Relaxed structures from a DFT study of Hf(MeCp)2Me(OMe) adsorbed on Si0.5Ge0.5(100)-(2×1), with one H on each dimer atom

They can include metastable forms and reference structures, such as a clean host or a free molecule. Learned potentials proposed many of the starting structures, and made any amorphous part.

A slab (C14Ge56H68HfOSi56), relaxed in r2SCAN+rVV10 with the first 64 atoms held:
196
Lattice="15.6507 0 0 0 15.6507 0 0 0 35" pbc="T T F"
H 3.106 1.932 5.044
H 12.511 1.949 5.015
H 0.802 1.977 5.049
H 4.72 1.985 5.044
H 7.021 1.953 5.046
H 8.6 1.961 5.017
H 10.97 1.971 5.021
H 14.876 1.952 5.017
H 0.786 5.855 5
H 3.148 5.877 5.029
H 4.722 5.863 5.037
H 7.016 5.871 5.036
H 8.607 5.855 5.006
H 10.966 5.875 5.018
H 12.543 5.861 5.042
H 14.841 5.87 5.036
H 0.775 9.786 5.017
H 3.144 9.796 5.021
H 4.685 9.774 5.015
H 7.051 9.777 5.017
H 8.627 9.803 5.049
H 10.931 9.757 5.044
H 12.545 9.81 5.044
H 14.847 9.778 5.046
H 0.782 13.68 5.006
H 3.14 13.701 5.018
H 4.718 13.687 5.042
H 7.015 13.696 5.036
H 8.612 13.68 5
H 10.973 13.703 5.029
H 12.547 13.688 5.037
H 14.841 13.697 5.036
Si 1.956 1.956 5.959
Si 5.869 1.956 5.959
Ge 9.782 1.956 5.959
Ge 13.694 1.956 5.959
Ge 1.956 5.869 5.959
Si 5.869 5.869 5.959
Ge 9.782 5.869 5.959
Si 13.694 5.869 5.959
Ge 1.956 9.782 5.959
Ge 5.869 9.782 5.959
Si 9.782 9.782 5.959
Si 13.694 9.782 5.959
Ge 1.956 13.694 5.959
Si 5.869 13.694 5.959
Ge 9.782 13.694 5.959
Si 13.694 13.694 5.959
Ge 1.956 0 7.343
Si 5.869 0 7.343
Si 9.782 0 7.343
Si 13.694 0 7.343
Si 1.956 3.913 7.343
Ge 5.869 3.913 7.343
Ge 9.782 3.913 7.343
Ge 13.694 3.913 7.343
Si 1.956 7.825 7.343
Si 5.869 7.825 7.343
Ge 9.782 7.825 7.343
Si 13.694 7.825 7.343
Ge 1.956 11.738 7.343
Ge 5.869 11.738 7.343
Si 9.782 11.738 7.343
Ge 13.694 11.738 7.343
Ge 7.826 0 8.719
Ge 0.025 3.921 8.745
Si 11.741 3.939 8.716
Si 3.891 3.965 8.706
Ge 0.001 7.823 8.725
Si 3.913 7.766 8.679
Si 11.765 7.792 8.688
Ge 7.851 11.744 8.74
Si 3.915 11.763 8.714
Si 11.716 11.788 8.702
Si 3.939 15.622 8.689
Si 11.738 15.594 8.673
Ge 7.821 3.955 8.787
Ge 7.795 7.79 8.761
Ge 15.646 11.778 8.787
Ge 15.621 15.62 8.762
Ge 11.759 1.933 9.983
Ge 3.933 1.958 9.991
Ge 3.934 9.76 9.986
Ge 11.761 9.779 9.983
Si 7.805 1.959 10.059
Si 15.633 1.955 10.061
Si 3.934 5.874 10.146
Si 7.806 9.777 10.054
Si 15.632 9.784 10.063
Si 11.761 13.7 10.13
Si 7.792 5.88 10.234
Ge 11.759 5.874 10.174
Ge 15.646 5.876 10.232
Ge 3.933 13.7 10.167
Ge 7.817 13.701 10.217
Si 15.617 13.707 10.227
Ge 1.949 1.945 11.378
Si 5.877 1.933 11.355
Ge 9.774 1.953 11.365
Si 13.698 1.963 11.353
Ge 1.951 9.775 11.373
Si 5.877 9.79 11.352
Ge 9.775 9.752 11.364
Si 13.698 9.76 11.352
Ge 2.013 5.872 11.643
Si 5.844 5.896 11.585
Ge 9.76 5.904 11.642
Si 13.69 5.869 11.648
Ge 1.934 13.731 11.631
Si 5.866 13.694 11.634
Ge 9.838 13.698 11.614
Si 13.664 13.724 11.57
Si 5.876 0.103 12.84
Si 13.704 0.117 12.816
Si 13.676 3.794 12.836
Si 13.701 7.938 12.847
Si 5.886 7.95 12.821
Si 5.858 11.628 12.829
Ge 13.659 11.645 12.835
Si 1.94 0.121 12.907
Ge 9.78 0.107 12.947
Ge 5.844 3.809 12.851
Ge 9.806 3.81 12.938
Si 9.768 7.949 12.92
Ge 1.98 11.645 12.933
Ge 9.802 11.62 12.927
Ge 1.976 3.799 12.973
Ge 1.957 7.939 12.97
Ge 3.929 0.703 14.116
Si 7.772 0.697 14.114
Si 15.622 0.679 14.065
Ge 11.807 0.761 14.146
Si 3.946 3.143 14.147
Ge 15.583 3.128 14.131
Si 11.798 3.205 14.115
Si 7.8 8.525 14.075
Ge 11.756 8.548 14.127
Ge 3.993 8.606 14.149
Si 15.594 8.552 14.113
Si 3.979 11.049 14.106
Ge 7.772 10.979 14.123
Si 11.758 10.992 14.134
Ge 15.612 10.998 14.146
Ge 7.8 3.146 14.162
H 3.97 0.134 15.544
H 15.572 0.14 15.457
H 7.724 0.159 15.506
H 11.848 3.747 15.506
H 7.747 7.992 15.469
H 15.541 8.053 15.512
H 11.806 11.519 15.53
H 4.039 11.602 15.491
H 11.869 0.213 15.581
H 4.043 3.625 15.553
H 15.486 3.615 15.583
H 7.748 3.675 15.606
H 1.034 5.919 15.599
H 11.8 7.988 15.559
H 4.076 8.076 15.587
H 7.727 11.504 15.568
H 15.539 11.539 15.584
H 2.789 6.098 15.752
H 1.947 10.005 16.162
C 1.888 5.734 16.258
H 1.99 4.649 16.356
H 14.479 6.326 16.679
C 2.099 9.806 17.232
H 14.479 9.033 17.345
H 3.181 9.844 17.417
H 4.336 5.337 17.506
O 1.55 8.581 17.571
C 14.804 6.275 17.707
H 1.619 10.621 17.787
H 15.45 4.148 17.907
H 4.531 7.974 17.941
Hf 1.604 6.77 18.247
C 15.317 5.12 18.358
C 3.955 5.867 18.364
C 14.293 8.727 18.376
C 4.06 7.256 18.597
C 14.788 7.343 18.626
H 13.217 8.789 18.558
H 14.787 9.447 19.03
C 3.236 5.299 19.438
H 2.978 4.256 19.55
C 15.629 5.474 19.68
C 15.345 6.858 19.839
C 3.415 7.561 19.823
H 3.292 9.707 19.752
C 2.909 6.345 20.338
H 0.392 4.82 20.432
C 3.325 8.899 20.482
H 15.468 7.435 20.745
H 2.437 8.974 21.111
H 4.195 9.07 21.122
H 2.362 6.242 21.264

A slab (C14Ge56H68HfOSi56), relaxed in r2SCAN+rVV10 with the first 64 atoms held:
196
Lattice="15.6507 0 0 0 15.6507 0 0 0 35" pbc="T T F"
H 3.106 1.932 5.044
H 12.511 1.949 5.015
H 0.802 1.977 5.049
H 4.72 1.985 5.044
H 7.021 1.953 5.046
H 8.6 1.961 5.017
H 10.97 1.971 5.021
H 14.876 1.952 5.017
H 0.786 5.855 5
H 3.148 5.877 5.029
H 4.722 5.863 5.037
H 7.016 5.871 5.036
H 8.607 5.855 5.006
H 10.966 5.875 5.018
H 12.543 5.861 5.042
H 14.841 5.87 5.036
H 0.775 9.786 5.017
H 3.144 9.796 5.021
H 4.685 9.774 5.015
H 7.051 9.777 5.017
H 8.627 9.803 5.049
H 10.931 9.757 5.044
H 12.545 9.81 5.044
H 14.847 9.778 5.046
H 0.782 13.68 5.006
H 3.14 13.701 5.018
H 4.718 13.687 5.042
H 7.015 13.696 5.036
H 8.612 13.68 5
H 10.973 13.703 5.029
H 12.547 13.688 5.037
H 14.841 13.697 5.036
Si 1.956 1.956 5.959
Si 5.869 1.956 5.959
Ge 9.782 1.956 5.959
Ge 13.694 1.956 5.959
Ge 1.956 5.869 5.959
Si 5.869 5.869 5.959
Ge 9.782 5.869 5.959
Si 13.694 5.869 5.959
Ge 1.956 9.782 5.959
Ge 5.869 9.782 5.959
Si 9.782 9.782 5.959
Si 13.694 9.782 5.959
Ge 1.956 13.694 5.959
Si 5.869 13.694 5.959
Ge 9.782 13.694 5.959
Si 13.694 13.694 5.959
Ge 1.956 0 7.343
Si 5.869 0 7.343
Si 9.782 0 7.343
Si 13.694 0 7.343
Si 1.956 3.913 7.343
Ge 5.869 3.913 7.343
Ge 9.782 3.913 7.343
Ge 13.694 3.913 7.343
Si 1.956 7.825 7.343
Si 5.869 7.825 7.343
Ge 9.782 7.825 7.343
Si 13.694 7.825 7.343
Ge 1.956 11.738 7.343
Ge 5.869 11.738 7.343
Si 9.782 11.738 7.343
Ge 13.694 11.738 7.343
Ge 7.825 0 8.721
Ge 0.025 3.921 8.744
Si 11.74 3.94 8.715
Si 3.891 3.965 8.705
Ge -0.001 7.825 8.723
Si 3.914 7.767 8.676
Si 11.765 7.794 8.689
Ge 7.851 11.745 8.742
Si 3.915 11.761 8.716
Si 11.716 11.791 8.702
Si 3.941 15.618 8.687
Si 11.739 15.595 8.675
Ge 7.821 3.955 8.788
Ge 7.794 7.791 8.761
Ge 15.646 11.778 8.788
Ge 15.619 15.618 8.761
Ge 11.761 1.936 9.986
Ge 3.94 1.954 9.983
Ge 3.931 9.757 9.989
Ge 11.759 9.783 9.983
Si 7.804 1.959 10.06
Si 15.629 1.953 10.057
Si 3.937 5.876 10.141
Si 7.802 9.778 10.057
Si 15.631 9.784 10.063
Si 11.762 13.702 10.133
Si 7.79 5.882 10.233
Ge 11.758 5.874 10.173
Ge 15.642 5.878 10.226
Ge 3.934 13.699 10.168
Ge 7.815 13.702 10.223
Si 15.616 13.707 10.23
Ge 1.953 1.927 11.358
Si 5.877 1.935 11.358
Ge 9.774 1.953 11.366
Si 13.699 1.97 11.358
Ge 1.948 9.764 11.376
Si 5.873 9.791 11.357
Ge 9.773 9.754 11.364
Si 13.696 9.766 11.351
Ge 2.011 5.876 11.628
Si 5.843 5.898 11.585
Ge 9.758 5.907 11.639
Si 13.688 5.869 11.645
Ge 1.935 13.727 11.632
Si 5.863 13.694 11.642
Ge 9.838 13.699 11.618
Si 13.665 13.726 11.577
Si 5.875 0.107 12.845
Si 13.705 0.123 12.819
Si 13.683 3.801 12.846
Si 13.691 7.941 12.836
Si 5.881 7.95 12.825
Si 5.852 11.626 12.839
Ge 13.661 11.646 12.845
Si 1.942 0.119 12.908
Ge 1.978 3.79 12.922
Ge 5.842 3.813 12.855
Ge 9.805 3.813 12.934
Si 9.765 7.951 12.918
Ge 1.982 11.638 12.928
Ge 9.8 11.62 12.928
Ge 9.782 0.11 12.952
Ge 1.951 7.927 12.981
Ge 3.926 0.715 14.119
Si 7.772 0.701 14.117
Si 15.625 0.688 14.063
Ge 15.61 3.136 14.117
Si 3.927 3.157 14.132
Si 11.796 3.216 14.115
Si 7.798 8.524 14.076
Ge 11.752 8.545 14.127
Si 15.579 8.549 14.106
Si 3.971 11.038 14.113
Ge 7.771 10.978 14.126
Si 11.755 10.989 14.137
Ge 15.621 10.992 14.148
Ge 11.809 0.771 14.152
Ge 7.801 3.15 14.163
Ge 3.986 8.595 14.16
H 15.57 0.148 15.454
H 7.723 0.166 15.51
H 3.966 3.667 15.53
H 11.828 3.769 15.501
H 7.749 7.989 15.469
H 15.476 8.051 15.502
H 11.798 11.515 15.533
H 4.015 11.587 15.501
H 3.965 0.151 15.55
H 11.873 0.227 15.589
H 15.615 3.635 15.562
H 7.752 3.681 15.607
H 11.803 7.978 15.554
H 4.079 8.066 15.599
H 7.73 11.502 15.571
H 15.572 11.518 15.593
H 1.058 5.816 15.671
H 14.265 5.494 16.242
H 2.708 5.696 16.293
C 1.707 6.086 16.512
H 1.784 7.178 16.522
H 2.046 1.917 16.702
H 14.103 2.796 16.971
C 14.332 5.576 17.318
H 4.687 4.935 17.504
H 14.86 7.727 17.609
H 0.733 1.331 17.738
C 1.565 2.043 17.682
O 1.116 3.345 17.836
H 12.628 3.032 17.909
C 13.718 3.125 17.938
H 4.08 3.363 18.023
C 14.648 6.76 18.04
C 14.117 4.53 18.239
C 4.42 4.338 18.376
Hf 0.945 5.169 18.431
H 3.484 7.115 18.447
H 2.299 1.773 18.454
H 14.092 2.439 18.7
H 5.331 4.178 18.959
C 3.049 6.403 19.132
C 3.382 5.029 19.198
C 14.637 6.446 19.409
C 14.354 5.06 19.534
C 2.055 6.677 20.096
C 2.578 4.453 20.21
H 14.835 7.127 20.222
H 1.605 7.639 20.287
H 2.573 3.409 20.49
H 14.266 4.507 20.459
C 1.756 5.463 20.763
H 1.036 5.332 21.557

A slab (C14Ge56H68HfOSi56), relaxed in r2SCAN+rVV10 with the first 64 atoms held:
196
Lattice="15.6507 0 0 0 15.6507 0 0 0 35" pbc="T T F"
H 3.106 1.932 5.044
H 12.511 1.949 5.015
H 0.802 1.977 5.049
H 4.72 1.985 5.044
H 7.021 1.953 5.046
H 8.6 1.961 5.017
H 10.97 1.971 5.021
H 14.876 1.952 5.017
H 0.786 5.855 5
H 3.148 5.877 5.029
H 4.722 5.863 5.037
H 7.016 5.871 5.036
H 8.607 5.855 5.006
H 10.966 5.875 5.018
H 12.543 5.861 5.042
H 14.841 5.87 5.036
H 0.775 9.786 5.017
H 3.144 9.796 5.021
H 4.685 9.774 5.015
H 7.051 9.777 5.017
H 8.627 9.803 5.049
H 10.931 9.757 5.044
H 12.545 9.81 5.044
H 14.847 9.778 5.046
H 0.782 13.68 5.006
H 3.14 13.701 5.018
H 4.718 13.687 5.042
H 7.015 13.696 5.036
H 8.612 13.68 5
H 10.973 13.703 5.029
H 12.547 13.688 5.037
H 14.841 13.697 5.036
Si 1.956 1.956 5.959
Si 5.869 1.956 5.959
Ge 9.782 1.956 5.959
Ge 13.694 1.956 5.959
Ge 1.956 5.869 5.959
Si 5.869 5.869 5.959
Ge 9.782 5.869 5.959
Si 13.694 5.869 5.959
Ge 1.956 9.782 5.959
Ge 5.869 9.782 5.959
Si 9.782 9.782 5.959
Si 13.694 9.782 5.959
Ge 1.956 13.694 5.959
Si 5.869 13.694 5.959
Ge 9.782 13.694 5.959
Si 13.694 13.694 5.959
Ge 1.956 0 7.343
Si 5.869 0 7.343
Si 9.782 0 7.343
Si 13.694 0 7.343
Si 1.956 3.913 7.343
Ge 5.869 3.913 7.343
Ge 9.782 3.913 7.343
Ge 13.694 3.913 7.343
Si 1.956 7.825 7.343
Si 5.869 7.825 7.343
Ge 9.782 7.825 7.343
Si 13.694 7.825 7.343
Ge 1.956 11.738 7.343
Ge 5.869 11.738 7.343
Si 9.782 11.738 7.343
Ge 13.694 11.738 7.343
Ge 0.024 3.92 8.741
Si 11.741 3.941 8.712
Si 3.892 3.961 8.705
Ge 0 7.827 8.722
Si 3.914 7.769 8.676
Si 11.766 7.794 8.688
Ge 7.849 11.745 8.743
Si 3.916 11.764 8.718
Si 11.717 11.788 8.703
Si 3.94 15.617 8.691
Ge 7.825 15.648 8.723
Si 11.739 15.593 8.675
Ge 7.821 3.952 8.787
Ge 7.795 7.791 8.76
Ge 15.646 11.78 8.788
Ge 15.62 15.615 8.762
Ge 11.757 1.937 9.98
Ge 3.937 1.952 9.991
Ge 3.936 9.76 9.99
Ge 11.765 9.78 9.986
Si 7.802 1.957 10.061
Si 15.627 1.953 10.054
Si 3.939 5.873 10.134
Si 7.804 9.777 10.056
Si 15.631 9.786 10.063
Si 11.764 13.698 10.135
Si 7.795 5.879 10.227
Ge 11.758 5.874 10.169
Ge 15.636 5.876 10.22
Ge 3.933 13.698 10.179
Ge 7.81 13.7 10.228
Si 15.621 13.705 10.236
Ge 1.944 1.928 11.364
Si 5.876 1.929 11.364
Ge 9.774 1.954 11.362
Si 13.695 1.971 11.35
Ge 1.95 9.781 11.371
Si 5.877 9.789 11.36
Ge 9.776 9.753 11.361
Si 13.702 9.76 11.359
Ge 2.008 5.872 11.611
Si 5.847 5.894 11.575
Ge 9.761 5.902 11.635
Si 13.686 5.87 11.643
Ge 9.837 13.695 11.617
Si 13.669 13.719 11.579
Ge 1.935 13.726 11.651
Si 5.861 13.691 11.657
Si 13.698 0.125 12.807
Ge 5.846 3.816 12.848
Si 13.675 3.801 12.839
Si 5.887 7.938 12.817
Si 13.698 7.933 12.847
Si 1.936 0.126 12.922
Si 5.871 0.108 12.863
Ge 9.781 0.109 12.942
Ge 1.969 3.797 12.925
Ge 9.807 3.812 12.933
Ge 1.952 7.928 12.945
Si 9.77 7.946 12.911
Si 5.855 11.617 12.852
Ge 9.803 11.616 12.929
Ge 13.669 11.638 12.854
Ge 1.987 11.633 12.955
Ge 3.919 0.737 14.128
Si 7.781 0.706 14.117
Si 15.607 0.705 14.056
Ge 11.806 0.764 14.145
Si 3.929 3.178 14.127
Si 11.796 3.208 14.115
Ge 15.593 3.156 14.128
Si 7.803 8.509 14.069
Ge 11.752 8.543 14.125
Si 15.598 8.521 14.118
Ge 3.985 8.566 14.141
Si 3.98 11.005 14.124
Ge 7.779 10.96 14.128
Si 11.757 10.986 14.138
Ge 7.802 3.153 14.161
Ge 15.623 10.97 14.168
H 15.516 0.166 15.444
H 7.768 0.188 15.514
H 3.976 3.711 15.521
H 11.839 3.75 15.505
H 7.756 7.973 15.461
H 15.55 7.983 15.509
H 4.039 11.51 15.524
H 11.797 11.509 15.535
H 2.737 13.646 15.486
H 3.941 0.202 15.566
H 11.873 0.214 15.578
H 7.751 3.682 15.604
H 15.555 3.667 15.576
H 4.045 8.018 15.575
H 11.789 7.978 15.553
H 7.753 11.458 15.58
H 15.555 11.496 15.612
H 5.476 14.117 15.896
H 1.341 14.303 16.365
H 7.073 13.627 16.467
C 2.233 13.67 16.464
H 1.695 1.056 16.681
H 1.902 12.648 16.688
C 6.029 13.754 16.766
H 5.833 1.06 16.968
H 5.631 12.773 17.027
O 3.092 14.126 17.451
C 1.896 1.213 17.731
H 3.587 2.662 17.692
H 15.179 15.396 17.776
C 5.836 0.46 17.867
C 5.925 14.694 17.919
C 2.907 2.048 18.263
H 0.437 14.219 18.722
C 0.088 15.255 18.701
C 1.216 0.583 18.8
Hf 3.635 15.393 18.817
C 5.826 0.957 19.197
C 5.896 14.328 19.279
H 5.783 1.997 19.481
H 15.047 15.381 19.535
C 2.848 1.947 19.675
H 5.908 13.316 19.653
C 1.814 1.042 19.999
C 5.841 15.507 20.07
H 3.474 2.472 20.38
H 3.602 13.137 20.508
H 2.009 13.885 20.598
C 3.083 14.098 20.579
H 1.524 0.742 20.994
H 5.806 15.544 21.148
H 3.34 14.528 21.553

A slab (C14Ge56H68HfOSi56), relaxed in r2SCAN+rVV10 with the first 64 atoms held:
196
Lattice="15.6507 0 0 0 15.6507 0 0 0 35" pbc="T T F"
H 3.106 1.932 5.044
H 12.511 1.949 5.015
H 0.802 1.977 5.049
H 4.72 1.985 5.044
H 7.021 1.953 5.046
H 8.6 1.961 5.017
H 10.97 1.971 5.021
H 14.876 1.952 5.017
H 0.786 5.855 5
H 3.148 5.877 5.029
H 4.722 5.863 5.037
H 7.016 5.871 5.036
H 8.607 5.855 5.006
H 10.966 5.875 5.018
H 12.543 5.861 5.042
H 14.841 5.87 5.036
H 0.775 9.786 5.017
H 3.144 9.796 5.021
H 4.685 9.774 5.015
H 7.051 9.777 5.017
H 8.627 9.803 5.049
H 10.931 9.757 5.044
H 12.545 9.81 5.044
H 14.847 9.778 5.046
H 0.782 13.68 5.006
H 3.14 13.701 5.018
H 4.718 13.687 5.042
H 7.015 13.696 5.036
H 8.612 13.68 5
H 10.973 13.703 5.029
H 12.547 13.688 5.037
H 14.841 13.697 5.036
Si 1.956 1.956 5.959
Si 5.869 1.956 5.959
Ge 9.782 1.956 5.959
Ge 13.694 1.956 5.959
Ge 1.956 5.869 5.959
Si 5.869 5.869 5.959
Ge 9.782 5.869 5.959
Si 13.694 5.869 5.959
Ge 1.956 9.782 5.959
Ge 5.869 9.782 5.959
Si 9.782 9.782 5.959
Si 13.694 9.782 5.959
Ge 1.956 13.694 5.959
Si 5.869 13.694 5.959
Ge 9.782 13.694 5.959
Si 13.694 13.694 5.959
Ge 1.956 0 7.343
Si 5.869 0 7.343
Si 9.782 0 7.343
Si 13.694 0 7.343
Si 1.956 3.913 7.343
Ge 5.869 3.913 7.343
Ge 9.782 3.913 7.343
Ge 13.694 3.913 7.343
Si 1.956 7.825 7.343
Si 5.869 7.825 7.343
Ge 9.782 7.825 7.343
Si 13.694 7.825 7.343
Ge 1.956 11.738 7.343
Ge 5.869 11.738 7.343
Si 9.782 11.738 7.343
Ge 13.694 11.738 7.343
Ge 7.826 0.001 8.72
Ge 0.025 3.92 8.744
Si 11.741 3.939 8.716
Si 3.891 3.964 8.705
Ge 0 7.823 8.723
Si 3.914 7.767 8.677
Si 11.766 7.793 8.69
Ge 7.852 11.746 8.738
Si 3.915 11.763 8.716
Si 11.717 11.788 8.704
Si 3.94 15.621 8.69
Si 11.739 15.593 8.676
Ge 7.821 3.955 8.787
Ge 7.795 7.79 8.761
Ge 15.645 11.778 8.786
Ge 15.619 15.618 8.761
Ge 11.761 1.934 9.988
Ge 3.937 1.956 9.991
Ge 3.932 9.759 9.988
Ge 11.763 9.781 9.988
Si 7.804 1.96 10.06
Si 15.629 1.953 10.057
Si 3.938 5.873 10.141
Si 7.807 9.78 10.05
Si 15.629 9.783 10.059
Si 11.765 13.699 10.137
Si 7.792 5.879 10.233
Ge 11.759 5.874 10.174
Ge 15.643 5.875 10.229
Ge 3.932 13.699 10.169
Ge 7.817 13.702 10.218
Si 15.615 13.706 10.227
Si 5.88 9.795 11.348
Ge 1.947 1.934 11.367
Si 5.878 1.936 11.36
Ge 9.774 1.953 11.366
Si 13.701 1.966 11.36
Ge 1.944 9.77 11.368
Ge 9.774 9.754 11.363
Si 13.702 9.761 11.359
Ge 2.014 5.873 11.63
Si 5.844 5.895 11.584
Ge 9.759 5.904 11.64
Si 13.689 5.868 11.648
Ge 1.929 13.727 11.631
Si 5.867 13.693 11.636
Ge 9.837 13.697 11.616
Si 13.67 13.722 11.583
Si 5.878 0.102 12.84
Si 13.71 0.122 12.825
Si 13.68 3.798 12.845
Si 13.7 7.935 12.849
Si 5.885 7.954 12.81
Si 5.856 11.627 12.833
Si 1.936 0.118 12.906
Ge 9.78 0.107 12.948
Ge 1.977 3.794 12.944
Ge 5.843 3.812 12.861
Ge 9.806 3.811 12.937
Si 9.765 7.949 12.917
Ge 1.977 11.638 12.927
Ge 9.801 11.619 12.929
Ge 13.669 11.64 12.854
Ge 1.959 7.932 12.964
Ge 3.926 0.695 14.109
Si 7.772 0.697 14.117
Si 15.627 0.694 14.076
Ge 11.807 0.762 14.148
Si 3.931 3.131 14.133
Ge 15.598 3.148 14.136
Si 11.797 3.206 14.116
Si 7.796 8.522 14.072
Ge 11.752 8.545 14.124
Si 15.597 8.529 14.124
Ge 3.993 8.602 14.134
Si 3.971 11.04 14.099
Ge 7.77 10.976 14.126
Si 11.756 10.989 14.137
Ge 7.803 3.146 14.167
Ge 15.628 10.978 14.163
H 3.965 0.136 15.541
H 7.724 0.158 15.509
H 15.581 0.153 15.467
H 3.977 3.6 15.543
H 11.839 3.747 15.507
H 7.743 7.985 15.465
H 15.525 8 15.518
H 11.796 11.511 15.535
H 4.013 11.587 15.488
H 11.866 0.217 15.584
H 7.762 3.674 15.612
H 15.551 3.666 15.583
H 11.79 7.983 15.554
H 4.1 8.075 15.562
H 7.728 11.499 15.573
H 15.579 11.519 15.602
H 3.339 5.787 15.883
H 2.045 6.938 16.225
C 2.621 6.108 16.646
H 5.632 9.578 16.598
H 5.583 4.788 16.812
H 1.922 5.278 16.798
H 2.369 9.322 16.81
H 0.831 9.807 17.516
H 7.272 6.843 17.624
C 5.469 9.323 17.653
C 1.885 9.636 17.742
O 4.89 8.065 17.76
C 5.312 4.86 17.855
H 3.477 3.596 17.982
H 2.327 10.588 18.036
H 4.832 10.104 18.089
H 0.563 7.057 18.238
H 6.444 9.35 18.154
C 4.196 4.234 18.473
Hf 3.726 6.721 18.528
C 7.264 6.379 18.612
H 8.136 5.724 18.682
C 6.009 5.605 18.829
C 2.038 8.614 18.823
C 1.321 7.396 18.927
H 7.38 7.167 19.357
C 4.187 4.609 19.828
C 2.931 8.663 19.92
C 5.286 5.487 20.042
C 1.766 6.703 20.075
H 3.634 9.46 20.119
H 1.394 5.752 20.424
H 3.467 4.303 20.57
C 2.773 7.487 20.69
H 5.565 5.941 20.982
H 3.305 7.243 21.596
